Relaxed structures: Cmcm Y3Ge4(001) on I4/m Zr5Te4(100)

2 cells of Y3Ge4(001) on 1 of Zr5Te4(100), with [100] along [001]; the film is strained by +1.6% and −4.8% in the plane and +1.5% along its normal. The learned potential PET-MAD placed the film on the substrate, for up to three pairs of terminations. DFT then relaxed up to 6 Å on each side of the interface, with the rest of the substrate held and the rest of the film rigid, and the same atoms of each slab alone.

The interface (16 Ge, 12 Te, 12 Y and 15 Zr atoms), relaxed in r2SCAN+rVV10:
55
Lattice="3.8696 0 0 0 10.8042 0 0 0 44.8" pbc="T T F"
Te 3.866 10.201 6.851
Zr 1.93 1.252 7.996
Zr 1.932 8.904 8.622
Te 3.866 3.031 9.259
Zr 3.868 10.791 9.937
Te 3.868 7.696 10.436
Zr 1.934 2.08 11.292
Zr 1.934 9.36 11.948
Te 1.934 4.84 12.28
Te 0 0.557 12.94
Zr 0 6.83 13.241
Zr 0 3.342 13.873
Te 1.935 8.443 14.744
Zr 1.935 5.402 15.301
Te 1.935 2.361 15.859
Zr 0 7.462 16.73
Zr 0 3.974 17.361
Te 0 10.247 17.663
Te 1.935 5.974 18.333
Zr 1.935 1.453 18.639
Zr 1.935 8.743 19.344
Te 0 3.103 20.107
Zr 0.001 10.779 20.682
Te 0 7.72 21.401
Zr 1.936 2.093 21.967
Zr 1.935 9.237 23.091
Te 0.001 0.702 23.484
Y 0.002 5.836 24.968
Ge 0.001 8.74 25.091
Ge 1.936 3.627 25.242
Y 1.936 0.653 25.674
Ge 1.936 5.349 27.234
Y 1.936 8.321 27.235
Y 0.001 2.925 27.493
Ge 0.001 10.764 27.573
Ge 1.936 3.752 29.447
Ge 0.001 9.03 29.442
Y 0.001 5.998 29.604
Y 1.936 0.557 29.673
Ge 0.001 2.431 31.023
Ge 1.936 7.833 31.023
Y 1.936 4.24 32.411
Y 0.001 9.642 32.411
Ge 1.938 1.117 32.586
Ge 0.003 6.519 32.586
Y 0.002 1.929 34.577
Y 1.937 7.331 34.577
Ge 3.868 4.809 34.654
Ge 1.933 10.211 34.654
Ge 1.936 1.085 36.611
Ge 0.001 6.487 36.611
Y 1.933 4.149 36.856
Y 3.868 9.551 36.856
Ge 3.869 1.837 37.966
Ge 1.934 7.239 37.966

The strained slab of Cmcm Y3Ge4(001) alone (16 Ge and 12 Y atoms), relaxed in r2SCAN+rVV10:
28
Lattice="3.8696 0 0 0 10.8042 0 0 0 25.92" pbc="T T F"
Y 1.938 0.618 6.629
Y 0.003 6.016 6.63
Ge 1.938 3.799 6.657
Ge 0.003 9.203 6.656
Y 0.003 2.925 8.746
Ge 1.938 5.384 8.688
Y 1.938 8.327 8.745
Ge 0.003 10.786 8.687
Ge 1.938 3.69 10.789
Ge 0.003 9.092 10.787
Y 1.938 0.557 10.957
Y 0.003 5.959 10.957
Ge 0.003 2.426 12.337
Ge 1.938 7.828 12.337
Y 1.938 4.235 13.725
Y 0.003 9.637 13.725
Ge 1.94 1.112 13.9
Ge 0.005 6.514 13.9
Y 0.004 1.924 15.891
Y 1.939 7.326 15.891
Ge 0 4.804 15.968
Ge 1.935 10.206 15.968
Ge 1.938 1.08 17.925
Ge 0.003 6.482 17.925
Y 1.934 4.144 18.17
Y 3.869 9.546 18.17
Ge 0.001 1.832 19.28
Ge 1.936 7.234 19.28

The interface (16 Ge, 12 Te, 12 Y and 15 Zr atoms), relaxed in r2SCAN+rVV10:
55
Lattice="3.8696 0 0 0 10.8042 0 0 0 44.8" pbc="T T F"
Te 3.866 10.201 7.038
Zr 1.93 1.252 8.182
Zr 1.932 8.904 8.809
Te 3.866 3.031 9.446
Zr 3.868 10.791 10.124
Te 3.868 7.696 10.623
Zr 1.934 2.08 11.479
Zr 1.934 9.36 12.135
Te 1.934 4.84 12.467
Te 0 0.557 13.127
Zr 0 6.83 13.428
Zr 0 3.342 14.06
Te 1.935 8.443 14.931
Zr 1.935 5.402 15.488
Te 1.935 2.361 16.046
Zr 0 7.462 16.916
Zr 0 3.974 17.548
Te 0 10.247 17.849
Te 1.935 5.967 18.524
Zr 1.935 1.472 18.816
Zr 1.935 8.757 19.509
Te 0 3.063 20.35
Zr 0 10.765 20.817
Te 0 7.759 21.542
Zr 1.934 1.999 22.239
Zr 1.934 9.111 23.398
Te 3.869 0.416 23.626
Ge 3.869 7.801 25.045
Ge 1.934 2.894 25.102
Y 1.934 5.998 26.257
Ge 3.868 3.725 26.407
Ge 1.934 9.091 26.351
Y 3.868 0.719 26.497
Y 1.933 2.928 28.529
Ge 3.869 5.426 28.485
Y 3.868 8.332 28.48
Ge 1.934 10.792 28.529
Ge 3.867 3.773 30.525
Ge 1.932 9.175 30.525
Y 0 0.645 30.699
Y 1.935 6.048 30.699
Ge 1.933 2.457 32.091
Ge 3.868 7.859 32.091
Y 3.869 4.282 33.477
Y 1.934 9.684 33.477
Ge 3.869 1.16 33.618
Ge 1.934 6.562 33.618
Y 1.937 1.929 35.677
Ge 1.933 4.881 35.715
Y 0.002 7.332 35.677
Ge 3.868 10.283 35.715
Ge 0 1.081 37.76
Y 3.868 4.272 37.784
Ge 1.935 6.483 37.76
Y 1.933 9.675 37.784

The strained slab of Cmcm Y3Ge4(001) alone (16 Ge and 12 Y atoms), relaxed in r2SCAN+rVV10:
28
Lattice="3.8696 0 0 0 10.8042 0 0 0 25.92" pbc="T T F"
Ge 1.932 2.802 6.732
Ge 3.866 8.051 6.827
Ge 1.931 9.317 7.667
Y 3.866 0.738 7.831
Y 1.931 6.072 7.814
Ge 3.866 3.837 7.858
Y 1.931 2.927 10.03
Ge 3.867 5.427 9.995
Y 3.866 8.362 10.006
Ge 1.932 10.803 9.976
Ge 3.865 3.793 12.021
Ge 1.93 9.195 12.021
Y 3.867 0.665 12.195
Y 1.932 6.068 12.195
Ge 1.931 2.477 13.586
Ge 3.866 7.879 13.586
Y 3.867 4.302 14.973
Y 1.932 9.704 14.973
Ge 3.867 1.18 15.113
Ge 1.932 6.582 15.113
Y 1.935 1.949 17.173
Ge 1.931 4.901 17.211
Y 0 7.351 17.173
Ge 3.866 10.303 17.211
Ge 3.868 1.101 19.256
Y 3.866 4.292 19.28
Ge 1.933 6.503 19.256
Y 1.931 9.694 19.28

The interface (16 Ge, 12 Te, 12 Y and 15 Zr atoms), relaxed in r2SCAN+rVV10:
55
Lattice="3.8696 0 0 0 10.8042 0 0 0 44.8" pbc="T T F"
Te 3.866 10.201 7.02
Zr 1.93 1.252 8.165
Zr 1.932 8.904 8.791
Te 3.866 3.031 9.428
Zr 3.868 10.791 10.106
Te 3.868 7.696 10.606
Zr 1.934 2.08 11.461
Zr 1.934 9.36 12.117
Te 1.934 4.84 12.449
Te 0 0.557 13.109
Zr 0 6.83 13.41
Zr 0 3.342 14.042
Te 1.935 8.443 14.913
Zr 1.935 5.402 15.47
Te 1.935 2.361 16.028
Zr 0 7.462 16.899
Zr 0 3.974 17.53
Te 0 10.247 17.832
Te 1.935 5.973 18.501
Zr 1.935 1.462 18.797
Zr 1.935 8.739 19.502
Te 0 3.101 20.285
Zr 0.001 10.803 20.826
Te 0.001 7.76 21.567
Zr 1.935 2.232 22.242
Zr 1.936 9.312 23.185
Te 0.001 0.695 23.609
Ge 1.935 3.836 24.72
Y 0.001 6.12 25.342
Ge 0 9.231 25.409
Y 1.935 0.875 25.861
Ge 0 3.139 26.262
Ge 1.935 7.672 26.996
Y 1.935 4.308 28.15
Y 0 9.598 28.354
Ge 0 6.529 28.516
Ge 1.935 1.084 28.65
Ge 0 4.89 30.549
Ge 1.935 10.293 30.549
Y 0 1.972 30.55
Y 1.935 7.374 30.55
Ge 1.935 1.17 32.593
Ge 0 6.572 32.593
Y 1.937 4.297 32.767
Y 0.002 9.699 32.767
Ge 0.003 2.487 34.176
Ge 1.938 7.889 34.176
Y 1.937 0.678 35.543
Y 0.002 6.08 35.543
Ge 1.938 3.799 35.734
Ge 0.003 9.201 35.734
Y 0.003 3.004 37.754
Ge 1.932 5.307 37.818
Y 1.938 8.406 37.754
Ge 3.867 10.71 37.818

The strained slab of Cmcm Y3Ge4(001) alone (16 Ge and 12 Y atoms), relaxed in r2SCAN+rVV10:
28
Lattice="3.8696 0 0 0 10.8042 0 0 0 25.92" pbc="T T F"
Ge 1.935 4.122 6.556
Ge 0 9.526 6.553
Y 1.935 0.87 7.198
Y 0 6.271 7.199
Ge 0 3.082 7.746
Ge 1.935 8.485 7.742
Y 1.935 4.238 9.794
Y 0 9.64 9.792
Ge 1.934 1.077 10.097
Ge 3.869 6.48 10.097
Y 3.869 1.944 12.04
Ge 3.869 4.863 12.038
Y 1.934 7.346 12.04
Ge 1.934 10.265 12.038
Ge 1.934 1.142 14.082
Ge 3.869 6.544 14.082
Y 1.937 4.269 14.256
Y 0.002 9.671 14.256
Ge 0.002 2.459 15.666
Ge 1.937 7.861 15.666
Y 1.936 0.65 17.032
Y 0.001 6.053 17.032
Ge 1.937 3.772 17.224
Ge 0.002 9.174 17.224
Y 0.002 2.977 19.243
Y 1.937 8.379 19.243
Ge 1.931 5.28 19.308
Ge 3.866 10.682 19.308
